Relaxed structures: R-3 MgTiO3(10-14) on C2/c Al2Ge2O7(100)

2 cells of MgTiO3(10-14) on 1 of Al2Ge2O7(100), with [20-2-1] along [010]; the film is strained by +4.1% and −3.8% in the plane and +0.0% along its normal. The learned potential PET-MAD placed the film on the substrate, for up to three pairs of terminations. DFT then relaxed up to 6 Å on each side of the interface, with the rest of the substrate held and the rest of the film rigid, and the same atoms of each slab alone.

The interface (24 Al, 24 Ge, 28 Mg, 168 O and 28 Ti atoms), relaxed in r2SCAN+rVV10:
272
Lattice="7.7249 0 0 0 9.7034 0 0 0 53.76" pbc="T T F"
O 3.325 2.94 6.948
O 4.401 7.789 6.949
O 5.543 0.933 7.029
O 2.178 5.785 7.032
Al 4.298 1.856 7.841
Ge 2.691 4.302 7.764
Al 3.426 6.707 7.843
Ge 5.03 9.153 7.762
O 3.518 0.296 8.435
O 4.203 5.147 8.438
O 1.554 3.769 8.989
O 6.169 8.629 8.989
O 4.473 2.219 9.62
O 3.253 7.072 9.621
Al 3.287 0.669 10.192
Al 4.438 5.521 10.194
O 7.193 1.774 10.37
O 5.97 4.431 10.414
O 0.532 6.625 10.367
O 1.756 9.282 10.413
Ge 5.795 2.696 10.705
Ge 1.964 3.609 10.682
Ge 1.93 7.547 10.704
Ge 5.761 8.462 10.682
O 2.126 1.864 10.952
O 5.6 6.717 10.95
O 3.29 4.601 11.12
O 4.436 9.453 11.121
Al 0.595 0.73 11.192
Al 7.132 5.582 11.193
O 0.609 4.174 11.66
O 7.117 9.025 11.661
O 5.168 2.525 12.323
O 2.555 7.378 12.324
O 0.629 0.855 13.004
O 7.096 5.707 13.004
Al 0.591 4.33 13.482
Al 7.134 9.182 13.482
O 3.336 0.558 13.726
O 2.106 3.191 13.721
O 4.389 5.409 13.726
O 5.619 8.042 13.721
Ge 5.785 2.362 13.95
Ge 1.94 7.213 13.95
Ge 1.922 1.458 14.048
Ge 5.803 6.31 14.048
O 5.969 0.629 14.277
O 7.198 3.262 14.273
O 1.756 5.481 14.277
O 0.527 8.114 14.273
Al 3.271 4.342 14.516
Al 4.454 9.193 14.516
O 4.492 2.965 14.994
O 3.233 7.816 14.994
O 1.285 1.291 15.664
O 6.44 6.142 15.664
O 3.233 4.468 16.333
O 4.492 9.32 16.333
Al 4.454 3.091 16.812
Al 3.271 7.943 16.812
O 5.969 1.952 17.05
O 0.527 4.171 17.055
O 1.756 6.804 17.05
O 7.198 9.022 17.055
Ge 1.922 1.123 17.28
Ge 5.803 5.975 17.28
Ge 5.785 0.219 17.378
Ge 1.94 5.071 17.378
O 3.336 2.024 17.602
O 5.619 4.242 17.607
O 4.389 6.875 17.602
O 2.106 9.094 17.607
Al 7.134 3.103 17.846
Al 0.591 7.955 17.846
O 0.629 1.726 18.324
O 7.096 6.578 18.324
O 5.147 0.052 18.994
O 2.578 4.904 18.994
O 7.096 3.229 19.663
O 0.629 8.081 19.663
Al 0.591 1.853 20.142
Al 7.134 6.704 20.142
O 2.106 0.713 20.38
O 4.389 2.932 20.385
O 5.619 5.565 20.38
O 3.336 7.783 20.385
Ge 1.94 4.736 20.609
Ge 5.785 9.588 20.609
Ge 5.803 3.832 20.708
Ge 1.922 8.684 20.708
O 7.198 0.785 20.932
O 1.756 3.004 20.937
O 0.527 5.636 20.932
O 5.969 7.855 20.937
Al 3.271 1.864 21.175
Al 4.454 6.716 21.175
O 4.472 0.459 21.632
O 3.225 5.335 21.68
O 6.472 3.674 22.301
O 1.328 8.502 22.357
O 3.314 2.053 22.96
O 4.481 6.891 22.997
Al 4.457 0.596 23.442
O 0.664 1.584 23.485
Al 3.291 5.505 23.511
O 7.17 6.379 23.576
O 6.005 9.178 23.64
O 1.829 4.332 23.831
Ge 5.844 3.502 23.91
Ge 5.875 7.435 23.939
Ge 1.97 2.572 23.957
Ge 1.871 8.389 24.032
O 5.647 1.762 24.151
O 4.514 4.502 24.295
O 2.093 6.641 24.335
O 3.306 9.301 24.296
Al 7.199 0.672 24.383
Al 0.566 5.473 24.578
O 7.283 3.815 24.932
O 0.537 8.955 25.087
O 2.676 2.3 25.543
O 5.462 7.358 25.643
O 7.331 1.3 26.087
O 0.202 5.841 26.284
Al 7.414 3.007 26.554
Ge 6.547 6.719 26.85
Al 0.188 9.605 27.022
Ge 2.509 1.796 27.173
O 6.128 3.683 27.439
O 1.856 0.189 27.506
O 1.179 2.96 27.724
O 7.321 8.063 27.708
O 4.063 1.608 27.954
O 5.293 6.205 28.049
O 7.175 0.67 28.604
O 4.153 8.572 28.745
O 3.736 4.066 29.025
Ti 6.045 4.612 28.964
O 7.677 5.334 28.989
Mg 1.823 4.636 29.059
Ti 5.761 9.405 29.278
Mg 2.516 9.462 29.353
Mg 0.291 2.147 29.631
Ti 4.194 2.487 29.622
Ti 4.267 6.89 29.608
Mg 0.32 7.176 29.591
O 2.443 6.501 29.686
O 2.401 1.622 29.966
O 6.083 2.985 29.972
O 6.254 7.914 30.111
O 5.073 0.701 30.632
O 5.209 5.611 30.642
O 1.268 8.635 30.719
O 1.192 3.703 30.791
O 3.911 7.768 31.428
O 0.198 1.401 31.555
O 3.951 2.912 31.611
O 0.34 6.303 31.567
Ti 2.253 2.237 31.828
Ti 2.21 7.076 31.818
Mg 6.057 2.2 31.851
Mg 6.165 7.003 31.872
Ti 0.606 4.609 32.3
Mg 4.495 4.701 32.3
Ti 0.596 9.492 32.291
Mg 4.468 9.494 32.334
O 2.564 0.593 32.596
O 6.6 4 32.607
O 2.607 5.454 32.561
O 6.62 8.818 32.638
O 1.581 3.173 33.34
O 1.632 7.999 33.32
O 5.386 1.29 33.509
O 5.39 6.161 33.509
O 0.396 0.468 34.253
O 4.414 3.867 34.256
O 0.396 5.319 34.253
O 4.414 8.718 34.256
Mg 2.521 4.64 34.535
Ti 6.4 4.678 34.547
Mg 2.521 9.491 34.535
Ti 6.4 9.53 34.547
Ti 4.764 2.223 35.013
Mg 0.916 2.26 35.026
Mg 0.916 7.112 35.026
Ti 4.764 7.074 35.013
O 3.043 1.58 35.308
O 6.746 3.03 35.303
O 3.043 6.431 35.308
O 6.746 7.882 35.303
O 5.766 0.741 36.058
O 5.766 5.592 36.058
O 1.831 3.732 36.209
O 1.831 8.584 36.209
O 0.847 1.441 36.963
O 4.553 2.893 36.96
O 0.847 6.293 36.963
O 4.553 7.745 36.96
Mg 6.678 2.214 37.242
Mg 6.678 7.066 37.242
Ti 2.833 2.252 37.254
Ti 2.833 7.104 37.254
Ti 1.196 4.648 37.72
Mg 5.073 4.686 37.733
Ti 1.196 9.5 37.72
Mg 5.073 9.538 37.733
O 3.178 0.604 38.01
O 7.201 4.005 38.015
O 3.178 5.456 38.01
O 7.201 8.857 38.015
O 2.199 3.167 38.765
O 2.199 8.018 38.765
O 5.988 1.306 38.916
O 5.988 6.158 38.916
O 0.986 0.468 39.667
O 5.004 3.867 39.67
O 0.986 5.319 39.667
O 5.004 8.718 39.67
Mg 3.111 4.64 39.949
Mg 3.111 9.491 39.949
Ti 6.99 4.678 39.961
Ti 6.99 9.53 39.961
Ti 5.354 2.223 40.426
Mg 1.506 2.26 40.44
Mg 1.506 7.112 40.44
Ti 5.354 7.074 40.426
O 3.633 1.58 40.722
O 7.336 3.03 40.717
O 3.633 6.431 40.722
O 7.336 7.882 40.717
O 6.356 0.741 41.472
O 6.356 5.592 41.472
O 2.404 3.734 41.635
O 2.404 8.586 41.635
O 1.44 1.445 42.414
O 5.152 2.917 42.353
O 1.44 6.297 42.414
O 5.152 7.769 42.353
Ti 3.438 2.263 42.648
Ti 3.438 7.115 42.648
Mg 7.262 2.211 42.656
Mg 7.262 7.063 42.656
Ti 1.751 4.641 43.157
Mg 5.714 4.665 43.154
Ti 1.751 9.493 43.157
Mg 5.714 9.517 43.154
O 3.795 0.617 43.364
O 0.054 3.999 43.437
O 3.795 5.468 43.364
O 0.054 8.851 43.437
O 2.832 3.188 44.178
O 2.832 8.04 44.178
O 6.517 1.311 44.309
O 6.517 6.163 44.309
O 1.652 0.387 45.15
O 5.613 3.861 45.184
Mg 3.788 4.745 45.225
O 1.652 5.239 45.15
O 5.613 8.713 45.184
Mg 3.788 9.597 45.225
Ti 7.529 4.616 45.497
Ti 7.529 9.467 45.497
Mg 2.048 2.198 45.708
Mg 2.048 7.05 45.708
Ti 5.915 2.087 45.846
Ti 5.915 6.939 45.846
O 4.128 1.657 46.133
O 0.261 3.015 46.145
O 4.128 6.509 46.133
O 0.261 7.867 46.145
O 6.859 0.79 46.821
O 6.859 5.641 46.821

The strained slab of R-3 MgTiO3(10-14) alone (28 Mg, 84 O and 28 Ti atoms), relaxed in r2SCAN+rVV10:
140
Lattice="7.7249 0 0 0 9.7034 0 0 0 32" pbc="T T F"
O 4.881 1.24 6.666
O 4.881 6.091 6.666
O 3.756 3.871 7.331
O 3.755 8.723 7.331
O 7.618 0.395 7.359
O 7.617 5.246 7.359
Ti 5.842 4.812 7.647
Ti 5.843 9.664 7.647
Mg 1.985 4.698 7.776
Mg 1.984 9.55 7.777
Ti 4.228 2.286 7.983
Ti 4.228 7.138 7.983
O 2.382 1.649 8.34
Mg 0.24 2.153 8.256
O 6.135 3.029 8.3
O 2.382 6.5 8.34
Mg 0.24 7.004 8.256
O 6.135 7.881 8.299
O 5.238 0.727 9.184
O 5.238 5.579 9.184
O 1.196 3.708 9.302
O 1.196 8.56 9.302
O 3.983 2.9 10.04
O 3.983 7.751 10.04
O 0.231 1.427 10.117
O 0.231 6.278 10.118
Mg 6.043 2.224 10.339
Ti 2.281 2.251 10.318
Ti 2.281 7.102 10.318
Mg 6.043 7.076 10.339
Ti 0.592 4.631 10.835
Mg 4.483 4.68 10.832
Ti 0.592 9.483 10.835
Mg 4.483 9.531 10.832
O 2.589 0.601 11.07
O 6.605 3.974 11.129
O 2.589 5.452 11.07
O 6.605 8.826 11.129
O 1.627 3.159 11.841
O 1.627 8.011 11.841
O 5.391 1.3 12.024
O 5.391 6.152 12.024
O 0.397 0.464 12.764
O 4.415 3.864 12.767
O 0.397 5.316 12.764
O 4.415 8.715 12.767
Mg 2.522 4.636 13.046
Mg 2.522 9.488 13.046
Ti 6.401 4.675 13.058
Ti 6.401 9.526 13.058
Ti 4.765 2.219 13.524
Mg 0.917 2.257 13.537
Mg 0.917 7.109 13.537
Ti 4.765 7.071 13.524
O 3.045 1.576 13.819
O 6.747 3.027 13.814
O 3.045 6.428 13.819
O 6.747 7.879 13.814
O 5.767 0.738 14.569
O 5.767 5.589 14.569
O 1.832 3.729 14.72
O 1.832 8.581 14.72
O 0.848 1.438 15.474
O 4.555 2.89 15.471
O 0.848 6.289 15.474
O 4.555 7.742 15.471
Ti 2.834 2.249 15.765
Mg 6.68 2.211 15.753
Ti 2.834 7.101 15.765
Mg 6.68 7.062 15.753
Ti 1.198 4.645 16.231
Mg 5.075 4.683 16.244
Ti 1.198 9.497 16.231
Mg 5.075 9.534 16.244
O 3.18 0.601 16.521
O 7.202 4.002 16.526
O 3.18 5.453 16.521
O 7.202 8.854 16.526
O 2.2 3.163 17.276
O 2.2 8.015 17.276
O 5.989 1.303 17.427
O 5.989 6.155 17.427
O 0.987 0.464 18.178
O 5.005 3.864 18.181
O 0.987 5.316 18.178
O 5.005 8.715 18.181
Mg 3.112 4.636 18.46
Ti 6.991 4.675 18.472
Mg 3.112 9.488 18.46
Ti 6.991 9.526 18.472
Ti 5.355 2.219 18.938
Ti 5.355 7.071 18.938
Mg 1.507 2.257 18.951
Mg 1.507 7.109 18.951
O 3.635 1.576 19.233
O 7.337 3.027 19.228
O 3.635 6.428 19.233
O 7.337 7.879 19.228
O 6.357 0.738 19.983
O 6.357 5.589 19.983
O 2.405 3.731 20.146
O 2.405 8.583 20.146
O 1.441 1.442 20.925
O 5.154 2.914 20.864
O 1.441 6.294 20.925
O 5.154 7.766 20.864
Mg 7.263 2.208 21.167
Ti 3.439 2.26 21.159
Ti 3.439 7.112 21.159
Mg 7.263 7.06 21.167
Ti 1.752 4.638 21.668
Mg 5.715 4.662 21.666
Ti 1.752 9.49 21.668
Mg 5.715 9.514 21.666
O 3.796 0.613 21.875
O 0.055 3.996 21.948
O 3.796 5.465 21.875
O 0.055 8.847 21.948
O 2.833 3.185 22.689
O 2.833 8.037 22.689
O 6.518 1.308 22.82
O 6.518 6.159 22.82
O 1.653 0.384 23.662
O 5.615 3.858 23.695
Mg 3.79 4.742 23.736
O 1.653 5.236 23.662
O 5.615 8.71 23.695
Mg 3.79 9.594 23.736
Ti 7.531 4.612 24.008
Ti 7.531 9.464 24.008
Mg 2.05 2.195 24.219
Mg 2.05 7.047 24.219
Ti 5.916 2.084 24.357
Ti 5.916 6.936 24.357
O 4.13 1.654 24.644
O 4.13 6.506 24.644
O 0.262 3.012 24.656
O 0.262 7.864 24.656
O 6.86 0.786 25.332
O 6.86 5.638 25.332
